Relaxed structures: Pm-3m Ba3SnO(110) on Fm-3m Cu(110)

2 cells of Ba3SnO(110) on 9 of Cu(110), with [1-10] along [1-10]; the film is strained by −1.5% and −1.5% in the plane and +1.1% along its normal. The learned potential PET-MAD placed the film on the substrate, for up to three pairs of terminations. DFT then relaxed up to 6 Å on each side of the interface, with the rest of the substrate held and the rest of the film rigid, and the same atoms of each slab alone.

The interface (18 Ba, 90 Cu, 6 O and 6 Sn atoms), relaxed in r2SCAN+rVV10:
120
Lattice="7.5718 0 0 0 10.7081 0 0 0 38.4" pbc="T T F"
Cu 1.266 1.783 7.145
Cu 3.789 1.783 7.145
Cu 6.313 1.783 7.145
Cu 1.266 5.352 7.145
Cu 3.789 5.352 7.145
Cu 6.313 5.352 7.145
Cu 1.266 8.921 7.145
Cu 3.789 8.921 7.145
Cu 6.313 8.921 7.145
Cu 0.004 3.568 8.28
Cu 2.528 3.568 8.28
Cu 5.052 3.568 8.28
Cu 0.004 7.137 8.28
Cu 2.528 7.137 8.28
Cu 5.052 7.137 8.28
Cu 0.004 10.706 8.28
Cu 2.528 10.706 8.28
Cu 5.052 10.706 8.28
Cu 1.267 1.785 9.577
Cu 3.791 1.785 9.577
Cu 6.315 1.785 9.577
Cu 1.267 5.354 9.577
Cu 3.791 5.354 9.577
Cu 6.315 5.354 9.577
Cu 1.267 8.924 9.577
Cu 3.791 8.924 9.577
Cu 6.315 8.924 9.577
Cu 0.001 0 10.812
Cu 2.525 0 10.812
Cu 5.049 0 10.812
Cu 0.001 3.569 10.812
Cu 2.525 3.569 10.812
Cu 5.049 3.569 10.812
Cu 0.001 7.139 10.812
Cu 2.525 7.139 10.812
Cu 5.049 7.139 10.812
Cu 1.262 1.785 12.05
Cu 3.786 1.785 12.05
Cu 6.31 1.785 12.05
Cu 1.262 5.354 12.05
Cu 3.786 5.354 12.05
Cu 6.31 5.354 12.05
Cu 1.262 8.924 12.05
Cu 3.786 8.924 12.05
Cu 6.31 8.924 12.05
Cu 2.522 -0.001 13.319
Cu 0.004 3.578 13.33
Cu 2.522 3.571 13.314
Cu 5.055 3.579 13.309
Cu 0.003 7.141 13.332
Cu 2.525 7.141 13.31
Cu 5.049 7.141 13.309
Cu 0.005 10.701 13.328
Cu 5.054 10.699 13.31
Cu 1.261 1.785 14.602
Cu 3.789 1.784 14.551
Cu 6.324 1.785 14.555
Cu 1.266 5.383 14.598
Cu 3.788 5.367 14.577
Cu 6.32 5.364 14.588
Cu 1.268 8.903 14.597
Cu 3.786 8.918 14.581
Cu 6.32 8.921 14.587
Cu 5.059 0 15.799
Cu 2.518 3.602 15.787
Cu 5.061 3.573 15.793
Cu 2.539 7.144 15.827
Cu 5.063 7.148 15.796
Cu 2.516 10.678 15.806
Cu 0.028 3.603 15.851
Cu 7.566 7.148 15.877
Cu 0.028 10.678 15.851
Cu 3.704 1.783 17.02
Cu 6.405 1.783 16.999
Cu 3.834 5.329 17.135
Cu 1.277 1.787 17.154
Cu 6.323 5.306 17.178
Cu 1.255 5.384 17.186
Cu 1.263 8.913 17.193
Cu 3.823 8.975 17.154
Cu 6.319 8.988 17.183
Cu 5.05 0.246 18.249
Cu 5.047 3.318 18.226
Cu 2.541 3.624 18.216
Cu 5.058 7.153 18.197
Cu 2.59 7.143 18.268
Cu 2.536 10.697 18.263
Cu 0.043 0.022 18.408
Cu 0.048 3.548 18.407
Cu 7.554 7.149 18.351
Sn 6.452 1.761 20.033
Ba 5.149 5.026 20.482
Ba 4.915 9.218 20.584
Ba 2.496 2.144 20.886
Ba 2.092 6.901 21.368
O 2.939 4.374 22.125
O 2.919 9.24 22.265
Sn 6.555 7.019 22.699
Ba 0.986 9.705 23.867
Ba 1.012 4.37 24.097
Ba 4.546 4.375 24.088
Ba 4.483 9.453 24.194
Sn 2.841 1.605 26.09
Ba 6.626 1.607 26.087
O 6.627 4.285 26.087
Sn 2.841 6.96 26.09
Ba 6.626 6.961 26.087
O 6.627 9.639 26.087
Ba 4.547 4.283 27.845
Ba 4.547 9.637 27.845
Ba 0.851 4.282 28.191
Ba 0.851 9.637 28.191
Sn 6.539 1.605 29.784
Sn 6.539 6.959 29.784
O 3.177 4.283 30.038
O 3.177 9.637 30.038
Ba 2.658 1.607 30.202
Ba 2.658 6.962 30.202
Ba 5.249 4.283 31.486
Ba 5.249 9.637 31.486

The strained slab of Pm-3m Ba3SnO(110) alone (18 Ba, 6 O and 6 Sn atoms), relaxed in r2SCAN+rVV10:
30
Lattice="7.5718 0 0 0 10.7081 0 0 0 24" pbc="T T F"
Ba 5.315 4.353 6.567
Ba 5.314 9.708 6.567
Ba 2.679 1.675 7.96
O 3.254 4.358 8.037
Ba 2.68 7.028 7.96
O 3.253 9.712 8.037
Sn 6.58 1.676 8.32
Sn 6.579 7.031 8.319
Ba 0.918 4.353 10.024
Ba 0.919 9.707 10.023
Ba 4.639 4.352 10.175
Ba 4.639 9.707 10.175
Sn 2.888 1.674 12.023
Ba 6.673 1.676 12.02
O 6.673 4.354 12.02
Sn 2.888 7.029 12.023
Ba 6.673 7.03 12.02
O 6.673 9.708 12.02
Ba 4.594 4.352 13.778
Ba 4.594 9.706 13.778
Ba 0.898 4.351 14.124
Ba 0.898 9.706 14.124
Sn 6.586 1.674 15.717
Sn 6.586 7.028 15.717
O 3.224 4.352 15.971
O 3.224 9.706 15.971
Ba 2.705 1.676 16.136
Ba 2.705 7.03 16.136
Ba 5.296 4.352 17.419
Ba 5.296 9.706 17.419
